Relaxed structures from a DFT study of Ti at the Σ13 (510)[001] symmetric tilt grain boundary in bcc Mo

They can include metastable forms and reference structures, such as a clean host or a free molecule. Learned potentials proposed many of the starting structures, and made any amorphous part.

A periodic cell (Mo125Ti), relaxed in r2SCAN with the first 18 atoms held:
126
Lattice="4.7262 8.0329 0 -4.7262 8.0329 0 0 0 26.3832" pbc="T T T"
Mo -3.151 6.823 0
Mo 0 6.823 0
Mo 3.151 6.823 0
Mo -3.151 9.971 0
Mo 0 9.97 0
Mo 3.151 9.97 0
Mo 0 3.778 1.269
Mo -1.575 11.81 1.269
Mo 1.575 11.81 1.269
Mo 0 0.577 1.606
Mo -1.575 8.61 1.606
Mo 1.575 8.61 1.606
Mo 0 0.577 24.777
Mo -1.575 8.61 24.777
Mo 1.575 8.61 24.777
Mo 0 3.778 25.114
Mo -1.575 11.81 25.114
Mo 1.575 11.81 25.114
Mo -1.577 5.631 2.191
Mo 1.574 5.631 2.192
Mo -0.001 13.664 2.191
Mo -3.152 10.494 2.973
Mo -0.002 10.495 2.976
Mo 3.149 10.495 2.975
Mo -3.152 7.411 3.452
Mo -0.001 7.41 3.451
Mo 3.149 7.411 3.451
Mo -0.003 4.35 4.168
Mo -1.577 12.383 4.168
Mo 1.573 12.383 4.167
Mo -0.002 1.226 4.735
Mo -1.578 9.259 4.735
Mo 1.573 9.259 4.737
Mo -1.578 6.185 5.326
Mo 1.573 6.185 5.328
Mo -0.003 14.217 5.326
Mo -1.579 3.089 5.989
Mo 1.571 3.088 5.983
Mo -0.005 11.122 5.989
Mo -3.155 8.037 6.59
Mo -0.004 8.037 6.589
Mo 3.147 8.037 6.59
Mo -0.005 4.954 7.199
Mo -1.58 12.987 7.199
Mo 1.571 12.987 7.197
Mo -0.006 1.855 7.846
Mo -1.581 9.888 7.845
Mo 1.57 9.89 7.857
Mo -1.58 6.812 8.442
Mo 1.57 6.816 8.45
Mo -0.006 14.845 8.442
Mo -1.58 3.693 9.024
Mo 1.569 3.692 9.008
Mo -0.007 11.725 9.023
Mo -3.157 8.658 9.735
Mo -0.004 8.662 9.725
Mo 3.143 8.663 9.725
Mo -3.158 5.574 10.213
Mo -0.009 5.587 10.215
Mo 3.145 5.587 10.214
Mo -0.021 2.417 10.954
Mo 1.565 10.436 10.994
Mo -1.575 10.451 10.952
Mo -1.564 7.454 11.569
Mo 1.573 7.466 11.591
Mo -0.017 15.486 11.569
Mo -1.594 4.252 11.933
Mo 1.561 4.251 11.912
Mo -0.013 12.283 11.932
Mo -3.149 6.127 13.192
Mo 0.003 6.088 13.192
Mo 3.151 6.087 13.192
Mo -0.013 9.233 13.192
Mo 3.163 9.231 13.191
Ti -3.151 9.312 13.192
Mo -1.562 4.252 14.453
Mo 1.59 4.251 14.473
Mo 0.02 12.286 14.453
Mo -1.553 7.454 14.815
Mo 1.583 7.466 14.793
Mo -0.007 15.486 14.815
Mo 0.001 2.418 15.431
Mo 1.587 10.436 15.389
Mo -1.553 10.451 15.43
Mo -3.141 5.573 16.172
Mo 0.007 5.587 16.17
Mo 3.162 5.587 16.17
Mo -3.143 8.657 16.648
Mo 0.009 8.661 16.659
Mo 3.156 8.662 16.659
Mo -1.566 3.692 17.361
Mo 1.583 3.692 17.377
Mo 0.006 11.725 17.361
Mo -1.569 6.814 17.942
Mo 1.582 6.817 17.935
Mo 0.006 14.846 17.942
Mo 0.006 1.855 18.538
Mo -1.569 9.888 18.538
Mo 1.582 9.891 18.526
Mo 0.006 4.954 19.184
Mo -1.569 12.988 19.184
Mo 1.581 12.987 19.186
Mo -3.145 8.037 19.793
Mo 0.006 8.037 19.794
Mo 3.157 8.037 19.794
Mo -1.569 3.089 20.396
Mo 1.581 3.087 20.402
Mo 0.005 11.122 20.396
Mo -1.57 6.184 21.058
Mo 1.581 6.184 21.056
Mo 0.005 14.217 21.058
Mo 0.005 1.225 21.647
Mo -1.571 9.258 21.647
Mo 1.58 9.258 21.645
Mo 0.004 4.35 22.215
Mo -1.571 12.383 22.215
Mo 1.579 12.383 22.216
Mo -3.148 7.412 22.932
Mo 0.003 7.411 22.933
Mo 3.154 7.412 22.933
Mo -3.148 10.495 23.41
Mo 0.003 10.495 23.408
Mo 3.154 10.496 23.408
Mo -1.574 5.631 24.193
Mo 1.577 5.631 24.192
Mo 0.001 13.664 24.192

A periodic cell (Mo125Ti), relaxed in r2SCAN with the first 18 atoms held:
126
Lattice="4.7262 8.0329 0 -4.7262 8.0329 0 0 0 26.3832" pbc="T T T"
Mo -3.151 6.823 0
Mo 0 6.823 0
Mo 3.151 6.823 0
Mo -3.151 9.971 0
Mo 0 9.97 0
Mo 3.151 9.97 0
Mo 0 3.778 1.269
Mo -1.575 11.81 1.269
Mo 1.575 11.81 1.269
Mo 0 0.577 1.606
Mo -1.575 8.61 1.606
Mo 1.575 8.61 1.606
Mo 0 0.577 24.777
Mo -1.575 8.61 24.777
Mo 1.575 8.61 24.777
Mo 0 3.778 25.114
Mo -1.575 11.81 25.114
Mo 1.575 11.81 25.114
Mo -1.576 5.63 2.195
Mo 1.575 5.629 2.197
Mo -0.001 13.663 2.195
Mo -3.152 10.492 2.974
Mo -0.002 10.492 2.979
Mo 3.151 10.493 2.979
Mo -3.152 7.41 3.453
Mo -0.001 7.409 3.455
Mo 3.15 7.409 3.455
Mo -0.002 4.346 4.174
Mo -1.577 12.379 4.174
Mo 1.574 12.38 4.17
Mo 0 1.222 4.739
Mo -1.577 9.255 4.74
Mo 1.574 9.258 4.744
Mo -1.578 6.179 5.33
Mo 1.573 6.182 5.335
Mo -0.002 14.212 5.33
Mo -1.577 3.081 5.996
Mo 1.572 3.083 5.987
Mo -0.005 11.114 5.996
Mo -3.154 8.031 6.606
Mo -0.002 8.033 6.595
Mo 3.146 8.033 6.595
Mo -0.005 4.956 7.203
Mo -1.577 12.989 7.203
Mo 1.573 12.976 7.202
Mo -0.011 1.858 7.854
Mo -1.573 9.891 7.855
Mo 1.571 9.882 7.864
Mo -1.572 6.802 8.444
Mo -0.011 14.835 8.444
Mo 1.571 6.809 8.453
Mo -1.581 3.684 9.024
Mo 1.57 3.676 9.023
Mo -0.004 11.717 9.025
Mo -0.017 8.655 9.74
Mo 3.159 8.656 9.741
Ti -3.155 8.665 9.758
Mo -3.157 5.582 10.211
Mo -0.005 5.568 10.215
Mo 3.143 5.568 10.215
Mo -0.016 2.407 11.012
Mo -1.576 10.44 11.011
Mo 1.567 10.432 10.995
Mo -1.564 7.44 11.591
Mo 1.575 7.457 11.583
Mo -0.012 15.472 11.591
Mo -1.593 4.247 11.925
Mo 1.563 4.258 11.926
Mo -0.01 12.278 11.925
Mo -3.149 6.102 13.195
Mo 0.002 6.102 13.188
Mo 3.154 6.102 13.188
Mo -3.151 9.249 13.168
Mo 0 9.248 13.199
Mo 3.151 9.248 13.198
Mo 1.59 4.248 14.458
Mo -1.561 4.255 14.455
Mo 0.017 12.288 14.455
Mo -1.568 7.457 14.801
Mo 1.583 7.457 14.797
Mo 0.009 15.49 14.801
Mo 0.011 2.403 15.384
Mo -1.563 10.436 15.384
Mo 1.587 10.436 15.384
Mo -3.142 5.573 16.169
Mo 0.009 5.573 16.165
Mo 3.16 5.572 16.165
Mo -3.144 8.656 16.645
Mo 0.007 8.656 16.647
Mo 3.158 8.656 16.647
Mo -1.568 3.687 17.361
Mo 1.583 3.686 17.361
Mo 0.008 11.72 17.361
Mo -1.569 6.811 17.932
Mo 1.581 6.811 17.931
Mo 0.006 14.844 17.932
Mo 0.006 1.852 18.521
Mo -1.569 9.885 18.521
Mo 1.581 9.885 18.521
Mo 0.006 4.949 19.179
Mo -1.57 12.982 19.179
Mo 1.581 12.981 19.181
Mo -3.145 8.033 19.787
Mo 0.006 8.033 19.788
Mo 3.156 8.033 19.788
Mo -1.569 3.085 20.393
Mo 1.581 3.084 20.393
Mo 0.006 11.118 20.393
Mo -1.57 6.181 21.053
Mo 1.581 6.181 21.052
Mo 0.005 14.214 21.052
Mo 0.004 1.223 21.642
Mo -1.571 9.256 21.642
Mo 1.58 9.256 21.642
Mo 0.004 4.347 22.212
Mo -1.571 12.38 22.212
Mo 1.579 12.38 22.212
Mo -3.148 7.41 22.928
Mo 0.003 7.41 22.928
Mo 3.154 7.41 22.928
Mo -3.148 10.493 23.407
Mo 0.003 10.493 23.406
Mo 3.154 10.493 23.406
Mo -1.574 5.63 24.19
Mo 1.577 5.63 24.189
Mo 0.001 13.663 24.189

A periodic cell (Mo125Ti), relaxed in r2SCAN with the first 18 atoms held:
126
Lattice="4.7262 8.0329 0 -4.7262 8.0329 0 0 0 26.3832" pbc="T T T"
Mo -3.151 6.823 0
Mo 0 6.823 0
Mo 3.151 6.823 0
Mo -3.151 9.971 0
Mo 0 9.97 0
Mo 3.151 9.97 0
Mo 0 3.778 1.269
Mo -1.575 11.81 1.269
Mo 1.575 11.81 1.269
Mo 0 0.577 1.606
Mo -1.575 8.61 1.606
Mo 1.575 8.61 1.606
Mo 0 0.577 24.777
Mo -1.575 8.61 24.777
Mo 1.575 8.61 24.777
Mo 0 3.778 25.114
Mo -1.575 11.81 25.114
Mo 1.575 11.81 25.114
Mo -1.577 5.63 2.193
Mo 1.575 5.63 2.193
Mo -0.001 13.662 2.194
Mo -3.152 10.492 2.975
Mo -0.001 10.492 2.978
Mo 3.15 10.492 2.978
Mo -3.151 7.408 3.455
Mo 0 7.408 3.455
Mo 3.15 7.408 3.455
Mo -0.002 4.344 4.17
Mo -1.576 12.377 4.17
Mo 1.574 12.377 4.172
Mo -0.002 1.222 4.744
Mo -1.576 9.255 4.744
Mo 1.574 9.255 4.739
Mo -1.577 6.179 5.331
Mo 1.573 6.181 5.329
Mo -0.002 14.212 5.331
Mo -1.578 3.083 5.994
Mo 1.572 3.086 5.988
Mo -0.003 11.116 5.994
Mo -3.154 8.033 6.599
Mo -0.002 8.029 6.593
Mo 3.147 8.029 6.593
Mo -0.003 4.942 7.197
Mo -1.578 12.976 7.197
Mo 1.572 12.979 7.204
Mo -0.005 1.847 7.87
Mo -1.578 9.88 7.87
Mo 1.571 9.881 7.86
Mo -1.58 6.808 8.45
Mo 1.572 6.802 8.457
Mo -0.003 14.841 8.45
Mo -1.578 3.696 9.027
Mo 1.571 3.679 9.022
Mo -0.006 11.728 9.026
Mo -3.155 8.653 9.743
Mo -0.012 8.665 9.725
Mo 3.154 8.665 9.725
Mo -3.156 5.568 10.217
Mo -0.013 5.566 10.204
Mo 3.152 5.566 10.204
Mo -0.005 2.4 11.007
Mo -1.587 10.432 11.006
Mo 1.567 10.424 11.002
Mo -1.564 7.45 11.586
Ti 1.574 7.468 11.584
Mo -0.014 15.483 11.587
Mo -1.586 4.246 11.931
Mo 1.564 4.276 11.917
Mo -0.015 12.28 11.929
Mo -3.149 6.101 13.187
Mo -0.003 6.083 13.196
Mo 3.158 6.083 13.197
Mo -3.151 9.249 13.192
Mo -0.012 9.254 13.236
Mo 3.163 9.254 13.237
Mo -1.563 4.262 14.461
Mo 1.589 4.253 14.451
Mo 0.018 12.294 14.46
Mo -1.568 7.455 14.799
Mo 1.583 7.452 14.787
Mo 0.009 15.487 14.799
Mo 0.01 2.404 15.379
Mo -1.564 10.438 15.379
Mo 1.586 10.436 15.391
Mo -3.142 5.576 16.17
Mo 0.009 5.571 16.172
Mo 3.159 5.57 16.171
Mo -3.144 8.657 16.644
Mo 0.008 8.655 16.647
Mo 3.157 8.655 16.647
Mo -1.568 3.687 17.363
Mo 1.582 3.686 17.361
Mo 0.007 11.72 17.362
Mo -1.569 6.811 17.933
Mo 1.581 6.81 17.931
Mo 0.005 14.844 17.934
Mo 0.005 1.851 18.52
Mo -1.57 9.885 18.52
Mo 1.581 9.883 18.522
Mo 0.006 4.948 19.182
Mo -1.57 12.981 19.182
Mo 1.581 12.98 19.182
Mo -3.145 8.034 19.787
Mo 0.006 8.033 19.788
Mo 3.156 8.033 19.788
Mo -1.57 3.084 20.394
Mo 1.581 3.085 20.395
Mo 0.005 11.117 20.393
Mo -1.57 6.181 21.054
Mo 1.581 6.181 21.053
Mo 0.005 14.213 21.053
Mo 0.004 1.223 21.642
Mo -1.571 9.256 21.642
Mo 1.58 9.255 21.642
Mo 0.004 4.346 22.212
Mo -1.572 12.38 22.212
Mo 1.579 12.38 22.212
Mo -3.148 7.41 22.929
Mo 0.003 7.41 22.929
Mo 3.154 7.41 22.929
Mo -3.148 10.493 23.407
Mo 0.002 10.493 23.406
Mo 3.154 10.493 23.407
Mo -1.574 5.63 24.19
Mo 1.577 5.63 24.189
Mo 0.001 13.663 24.19

A periodic cell (Mo125Ti), relaxed in r2SCAN with the first 18 atoms held:
126
Lattice="4.7262 8.0329 0 -4.7262 8.0329 0 0 0 26.3832" pbc="T T T"
Mo -3.151 6.823 0
Mo 0 6.823 0
Mo 3.151 6.823 0
Mo -3.151 9.971 0
Mo 0 9.97 0
Mo 3.151 9.97 0
Mo 0 3.778 1.269
Mo -1.575 11.81 1.269
Mo 1.575 11.81 1.269
Mo 0 0.577 1.606
Mo -1.575 8.61 1.606
Mo 1.575 8.61 1.606
Mo 0 0.577 24.777
Mo -1.575 8.61 24.777
Mo 1.575 8.61 24.777
Mo 0 3.778 25.114
Mo -1.575 11.81 25.114
Mo 1.575 11.81 25.114
Mo -1.576 5.631 2.195
Mo 1.575 5.63 2.195
Mo -0.001 13.664 2.192
Mo -3.152 10.494 2.977
Mo 0 10.494 2.978
Mo 3.15 10.494 2.977
Mo -3.151 7.411 3.455
Mo 0 7.41 3.457
Mo 3.15 7.411 3.455
Mo -0.001 4.349 4.17
Mo -1.577 12.381 4.173
Mo 1.576 12.382 4.173
Mo -0.001 1.228 4.739
Mo -1.576 9.26 4.741
Mo 1.575 9.259 4.741
Mo -1.576 6.186 5.334
Mo 1.574 6.186 5.334
Mo -0.001 14.219 5.331
Mo -1.578 3.088 5.987
Mo 1.574 3.089 5.987
Mo -0.002 11.123 5.992
Mo -3.153 8.036 6.594
Mo -0.002 8.039 6.599
Mo 3.149 8.036 6.594
Mo -0.002 4.953 7.199
Mo -1.579 12.984 7.204
Mo 1.575 12.984 7.204
Mo -0.003 1.859 7.867
Mo -1.579 9.89 7.861
Mo 1.573 9.89 7.861
Mo -1.579 6.824 8.456
Mo 1.574 6.824 8.456
Mo -0.003 14.845 8.451
Mo -1.582 3.698 9.018
Mo 1.575 3.698 9.018
Mo -0.003 11.725 9.021
Mo -3.15 8.654 9.731
Mo -0.003 8.666 9.742
Mo 3.145 8.654 9.731
Mo -3.157 5.575 10.215
Mo -0.004 5.57 10.216
Mo 3.149 5.575 10.214
Ti -0.006 2.4 11.011
Mo -1.598 10.44 11
Mo 1.586 10.44 11
Mo -1.573 7.462 11.59
Mo 1.574 7.463 11.591
Mo 0 15.497 11.59
Mo -1.605 4.283 11.932
Mo 1.584 4.282 11.933
Mo -0.01 12.271 11.919
Mo -3.149 6.079 13.188
Mo 0.002 6.094 13.192
Mo 3.153 6.077 13.187
Mo -3.135 9.207 13.223
Mo -0.001 9.243 13.202
Mo 3.135 9.205 13.223
Mo -1.558 4.238 14.457
Mo 1.584 4.238 14.458
Mo 0.013 12.277 14.457
Mo -1.569 7.448 14.796
Mo 1.584 7.447 14.797
Mo 0.007 15.469 14.807
Mo 0.01 2.38 15.381
Mo -1.563 10.425 15.389
Mo 1.583 10.425 15.388
Mo -3.143 5.563 16.167
Mo 0.007 5.561 16.168
Mo 3.158 5.563 16.167
Mo -3.145 8.646 16.648
Mo 0.006 8.646 16.648
Mo 3.157 8.646 16.648
Mo -1.568 3.679 17.359
Mo 1.581 3.678 17.359
Mo 0.006 11.71 17.363
Mo -1.57 6.802 17.932
Mo 1.58 6.801 17.932
Mo 0.005 14.834 17.935
Mo 0.005 1.844 18.52
Mo -1.571 9.877 18.523
Mo 1.581 9.877 18.523
Mo 0.005 4.94 19.181
Mo -1.571 12.974 19.181
Mo 1.581 12.974 19.18
Mo -3.146 8.026 19.788
Mo 0.005 8.026 19.788
Mo 3.155 8.026 19.788
Mo -1.571 3.079 20.393
Mo 1.581 3.079 20.393
Mo 0.005 11.111 20.394
Mo -1.571 6.176 21.053
Mo 1.58 6.176 21.053
Mo 0.005 14.209 21.054
Mo 0.004 1.218 21.642
Mo -1.571 9.251 21.643
Mo 1.579 9.251 21.643
Mo 0.003 4.343 22.212
Mo -1.572 12.376 22.212
Mo 1.579 12.376 22.212
Mo -3.148 7.408 22.93
Mo 0.003 7.407 22.929
Mo 3.153 7.408 22.93
Mo -3.148 10.491 23.407
Mo 0.002 10.491 23.407
Mo 3.153 10.491 23.407
Mo -1.575 5.629 24.19
Mo 1.577 5.629 24.19
Mo 0.001 13.662 24.19

A periodic cell (Mo125Ti), relaxed in r2SCAN with the first 18 atoms held:
126
Lattice="4.7262 8.0329 0 -4.7262 8.0329 0 0 0 26.3832" pbc="T T T"
Mo -3.151 6.823 0
Mo 0 6.823 0
Mo 3.151 6.823 0
Mo -3.151 9.971 0
Mo 0 9.97 0
Mo 3.151 9.97 0
Mo 0 3.778 1.269
Mo -1.575 11.81 1.269
Mo 1.575 11.81 1.269
Mo 0 0.577 1.606
Mo -1.575 8.61 1.606
Mo 1.575 8.61 1.606
Mo 0 0.577 24.777
Mo -1.575 8.61 24.777
Mo 1.575 8.61 24.777
Mo 0 3.778 25.114
Mo -1.575 11.81 25.114
Mo 1.575 11.81 25.114
Mo -1.576 5.63 2.197
Mo 1.575 5.63 2.197
Mo 0 13.663 2.197
Mo -3.151 10.492 2.977
Mo -0.001 10.493 2.979
Mo 3.15 10.492 2.977
Mo -3.151 7.41 3.459
Mo 0 7.409 3.453
Mo 3.15 7.41 3.459
Mo -0.001 4.348 4.169
Mo -1.577 12.38 4.172
Mo 1.575 12.38 4.172
Mo -0.001 1.227 4.74
Mo -1.576 9.258 4.747
Mo 1.574 9.258 4.747
Mo -1.575 6.182 5.331
Mo 1.572 6.182 5.331
Mo -0.001 14.217 5.337
Mo -1.577 3.085 5.988
Mo 1.572 3.085 5.988
Mo -0.003 11.12 5.995
Mo -3.152 8.033 6.605
Mo -0.002 8.032 6.594
Mo 3.147 8.033 6.605
Mo -0.002 4.947 7.208
Mo -1.577 12.984 7.202
Mo 1.572 12.984 7.202
Mo -0.003 1.847 7.864
Mo -1.58 9.896 7.871
Mo 1.574 9.896 7.871
Mo -1.584 6.82 8.441
Mo 1.577 6.82 8.441
Mo -0.003 14.842 8.457
Mo -1.586 3.682 9.016
Mo 1.578 3.682 9.017
Mo -0.004 11.726 9.028
Mo -3.156 8.658 9.741
Mo -0.004 8.653 9.745
Mo 3.148 8.658 9.742
Mo -3.147 5.571 10.217
Ti -0.005 5.578 10.199
Mo 3.137 5.572 10.217
Mo -0.008 2.411 10.991
Mo -1.586 10.439 11.006
Mo 1.571 10.438 11.006
Mo -1.581 7.46 11.588
Mo 1.58 7.46 11.588
Mo -0.001 15.492 11.59
Mo -1.577 4.247 11.929
Mo 1.554 4.248 11.93
Mo -0.011 12.287 11.928
Mo -3.149 6.093 13.191
Mo 0.001 6.09 13.176
Mo 3.153 6.093 13.191
Mo -3.147 9.237 13.187
Mo -0.001 9.247 13.197
Mo 3.146 9.236 13.188
Mo -1.571 4.244 14.454
Mo 1.597 4.244 14.453
Mo 0.013 12.281 14.457
Mo -1.568 7.445 14.799
Mo 1.581 7.445 14.799
Mo 0.007 15.483 14.798
Mo 0.01 2.398 15.385
Mo -1.564 10.424 15.385
Mo 1.583 10.424 15.386
Mo -3.143 5.565 16.166
Mo 0.007 5.563 16.162
Mo 3.158 5.565 16.166
Mo -3.145 8.649 16.643
Mo 0.006 8.646 16.646
Mo 3.157 8.649 16.643
Mo -1.569 3.681 17.359
Mo 1.581 3.681 17.359
Mo 0.006 11.712 17.361
Mo -1.57 6.804 17.931
Mo 1.581 6.804 17.931
Mo 0.005 14.838 17.931
Mo 0.005 1.847 18.521
Mo -1.571 9.878 18.519
Mo 1.58 9.878 18.52
Mo 0.004 4.944 19.179
Mo -1.571 12.976 19.179
Mo 1.58 12.976 19.179
Mo -3.146 8.028 19.786
Mo 0.004 8.028 19.787
Mo 3.155 8.028 19.785
Mo -1.57 3.08 20.392
Mo 1.58 3.08 20.392
Mo 0.005 11.113 20.392
Mo -1.571 6.177 21.052
Mo 1.58 6.177 21.051
Mo 0.005 14.21 21.053
Mo 0.004 1.22 21.642
Mo -1.572 9.252 21.641
Mo 1.579 9.252 21.641
Mo 0.003 4.344 22.211
Mo -1.572 12.377 22.211
Mo 1.579 12.377 22.211
Mo -3.148 7.408 22.928
Mo 0.003 7.408 22.928
Mo 3.153 7.408 22.928
Mo -3.148 10.492 23.406
Mo 0.002 10.492 23.406
Mo 3.153 10.492 23.406
Mo -1.574 5.63 24.189
Mo 1.577 5.629 24.189
Mo 0.001 13.662 24.189

A periodic cell (Mo125Ti), relaxed in r2SCAN with the first 18 atoms held:
126
Lattice="4.7262 8.0329 0 -4.7262 8.0329 0 0 0 26.3832" pbc="T T T"
Mo -3.151 6.823 0
Mo 0 6.823 0
Mo 3.151 6.823 0
Mo -3.151 9.971 0
Mo 0 9.97 0
Mo 3.151 9.97 0
Mo 0 3.778 1.269
Mo -1.575 11.81 1.269
Mo 1.575 11.81 1.269
Mo 0 0.577 1.606
Mo -1.575 8.61 1.606
Mo 1.575 8.61 1.606
Mo 0 0.577 24.777
Mo -1.575 8.61 24.777
Mo 1.575 8.61 24.777
Mo 0 3.778 25.114
Mo -1.575 11.81 25.114
Mo 1.575 11.81 25.114
Mo -1.576 5.63 2.196
Mo 1.575 5.63 2.197
Mo -0.001 13.663 2.197
Mo -3.152 10.493 2.979
Mo -0.001 10.493 2.979
Mo 3.15 10.493 2.979
Mo -3.151 7.41 3.457
Mo -0.001 7.409 3.457
Mo 3.15 7.41 3.458
Mo -0.002 4.347 4.173
Mo -1.577 12.38 4.173
Mo 1.574 12.38 4.173
Mo -0.001 1.225 4.742
Mo -1.577 9.258 4.744
Mo 1.574 9.258 4.744
Mo -1.577 6.182 5.334
Mo 1.573 6.182 5.335
Mo -0.002 14.215 5.335
Mo -1.578 3.085 5.996
Mo 1.571 3.085 5.996
Mo -0.003 11.117 5.995
Mo -3.153 8.034 6.603
Mo -0.003 8.032 6.598
Mo 3.147 8.034 6.603
Mo -0.003 4.95 7.207
Mo -1.579 12.981 7.204
Mo 1.573 12.981 7.204
Mo -0.004 1.855 7.864
Mo -1.58 9.884 7.869
Mo 1.571 9.885 7.868
Mo -1.578 6.808 8.454
Mo 1.569 6.808 8.454
Mo -0.004 14.845 8.458
Mo -1.58 3.687 9.031
Mo 1.57 3.687 9.032
Mo -0.005 11.721 9.028
Mo -0.005 8.656 9.74
Mo -3.154 8.658 9.751
Mo 3.144 8.658 9.751
Mo -3.158 5.573 10.216
Mo -0.006 5.57 10.233
Mo 3.146 5.573 10.216
Mo -0.009 2.397 11.008
Mo -1.585 10.442 11.002
Mo 1.567 10.442 11
Mo -1.582 7.461 11.575
Mo 1.579 7.461 11.575
Mo -0.001 15.487 11.591
Mo -1.592 4.252 11.938
Mo 1.566 4.253 11.938
Mo -0.013 12.291 11.926
Mo -3.142 6.094 13.192
Ti 0.001 6.114 13.192
Mo 3.145 6.095 13.192
Mo -3.151 9.241 13.192
Mo 0 9.231 13.19
Mo 3.15 9.242 13.191
Mo -1.565 4.253 14.447
Mo 1.593 4.253 14.447
Mo 0.014 12.29 14.458
Mo -1.573 7.461 14.809
Mo 1.587 7.461 14.809
Mo 0.008 15.486 14.794
Mo 0.011 2.397 15.375
Mo -1.565 10.441 15.382
Mo 1.587 10.442 15.383
Mo -3.144 5.572 16.169
Mo 0.009 5.569 16.151
Mo 3.16 5.572 16.168
Mo -3.142 8.656 16.632
Mo 0.006 8.655 16.644
Mo 3.155 8.656 16.633
Mo -1.568 3.686 17.353
Mo 1.582 3.687 17.353
Mo 0.007 11.721 17.356
Mo -1.568 6.809 17.93
Mo 1.579 6.809 17.93
Mo 0.006 14.846 17.927
Mo 0.005 1.855 18.52
Mo -1.57 9.885 18.515
Mo 1.581 9.885 18.515
Mo 0.005 4.95 19.176
Mo -1.571 12.981 19.179
Mo 1.581 12.981 19.179
Mo -3.145 8.034 19.781
Mo 0.005 8.032 19.786
Mo 3.155 8.034 19.781
Mo -1.57 3.085 20.389
Mo 1.58 3.085 20.389
Mo 0.005 11.117 20.389
Mo -1.57 6.181 21.049
Mo 1.58 6.181 21.049
Mo 0.005 14.215 21.049
Mo 0.004 1.223 21.641
Mo -1.571 9.256 21.639
Mo 1.58 9.256 21.639
Mo 0.004 4.347 22.21
Mo -1.572 12.38 22.21
Mo 1.579 12.38 22.21
Mo -3.148 7.411 22.927
Mo 0.003 7.41 22.927
Mo 3.153 7.411 22.926
Mo -3.149 10.493 23.404
Mo 0.002 10.493 23.404
Mo 3.154 10.493 23.404
Mo -1.574 5.63 24.187
Mo 1.577 5.63 24.187
Mo 0.001 13.663 24.187

A slab (Mo125Ti), relaxed in r2SCAN with the first 18 atoms held:
126
Lattice="4.7262 8.0329 0 -4.7262 8.0329 0 0 0 38.15" pbc="T T F"
Mo -0.001 0.581 16.855
Mo -1.576 8.614 16.855
Mo 1.574 8.614 16.855
Mo -0.001 3.778 17.191
Mo -1.576 11.811 17.191
Mo 1.574 11.811 17.191
Mo -3.152 6.834 18.464
Mo -0.001 6.834 18.464
Mo 3.15 6.834 18.464
Mo -3.152 9.975 18.459
Mo -0.001 9.975 18.459
Mo 3.15 9.975 18.459
Mo -0.001 3.777 19.731
Mo -1.576 11.81 19.731
Mo 1.574 11.81 19.731
Mo -0.001 0.579 20.065
Mo -1.576 8.612 20.065
Mo 1.574 8.612 20.065
Mo -1.576 4.219 6.505
Mo 1.575 4.22 6.505
Mo -0.001 12.252 6.505
Mo -1.575 7.398 7.108
Mo 1.575 7.394 7.107
Mo -0.002 15.43 7.108
Mo -0.001 2.528 7.527
Mo -1.576 10.56 7.527
Mo 1.575 10.561 7.526
Mo -3.151 5.578 8.118
Mo -0.001 5.578 8.118
Mo 3.15 5.578 8.118
Mo -3.151 8.633 8.733
Mo -0.001 8.633 8.733
Mo 3.15 8.633 8.733
Mo -1.576 3.691 9.407
Mo 1.575 3.691 9.407
Mo -0.001 11.723 9.407
Mo -1.576 6.794 10.054
Mo 1.575 6.794 10.054
Mo -0.001 14.827 10.054
Mo -0.001 1.84 10.616
Mo -1.576 9.873 10.616
Mo 1.575 9.873 10.616
Mo -0.001 4.947 11.225
Mo -1.576 12.98 11.225
Mo 1.575 12.98 11.225
Mo -3.152 8.029 11.87
Mo -0.001 8.028 11.87
Mo 3.15 8.028 11.87
Mo -1.576 3.087 12.463
Mo 1.575 3.088 12.464
Mo -0.001 11.12 12.463
Mo -1.576 6.18 13.14
Mo 1.575 6.18 13.14
Mo -0.001 14.213 13.14
Mo -0.001 1.227 13.719
Mo -1.576 9.26 13.718
Mo 1.575 9.26 13.719
Mo -0.001 4.349 14.279
Mo -1.576 12.382 14.279
Mo 1.574 12.382 14.279
Mo -3.152 7.412 15.007
Mo -0.001 7.412 15.007
Mo 3.15 7.412 15.007
Mo -3.152 10.495 15.478
Mo -0.001 10.495 15.478
Mo 3.15 10.495 15.478
Mo -1.576 5.632 16.269
Mo 1.575 5.632 16.269
Mo -0.001 13.665 16.269
Mo -1.576 5.63 20.657
Mo 1.574 5.63 20.659
Mo -0.001 13.663 20.657
Mo -3.152 10.499 21.434
Mo -0.001 10.499 21.439
Mo 3.15 10.499 21.439
Mo -3.152 7.413 21.912
Mo -0.001 7.412 21.908
Mo 3.15 7.412 21.908
Mo -0.001 4.351 22.642
Mo -1.576 12.384 22.642
Mo 1.574 12.384 22.636
Mo 0 1.229 23.198
Mo -1.578 9.262 23.198
Mo 1.574 9.262 23.198
Mo -1.577 6.187 23.794
Mo 1.575 6.187 23.799
Mo 0 14.22 23.794
Mo -1.575 3.099 24.469
Mo 1.575 3.098 24.457
Mo -0.002 11.132 24.47
Mo -3.152 8.038 25.047
Mo -0.002 8.033 25.034
Mo 3.151 8.033 25.034
Mo -0.003 4.953 25.683
Mo -1.574 12.986 25.683
Mo 1.574 12.988 25.674
Mo 0 1.857 26.295
Mo -1.577 9.89 26.295
Mo 1.575 9.894 26.302
Mo -1.578 6.799 26.906
Mo 1.575 6.809 26.916
Mo 0.001 14.832 26.906
Mo 1.575 3.705 27.534
Mo -1.577 3.701 27.551
Mo 0 11.734 27.552
Mo -0.003 8.655 28.106
Mo 3.153 8.655 28.106
Mo -3.152 8.66 28.159
Mo -3.152 5.544 28.739
Mo -0.005 5.569 28.744
Mo 3.154 5.568 28.744
Mo -0.007 2.48 29.413
Mo -1.57 10.513 29.413
Mo 1.575 10.486 29.445
Mo -1.57 7.424 30.015
Mo 1.575 7.439 30.043
Mo -0.008 15.456 30.015
Mo -1.571 4.389 30.636
Mo 1.575 4.39 30.609
Mo -0.006 12.422 30.636
Mo -0.071 9.253 31.035
Mo 3.22 9.255 31.035
Ti -3.152 9.322 31.205
Mo -3.151 6.092 31.631
Mo 0.01 6.08 31.648
Mo 3.139 6.079 31.648
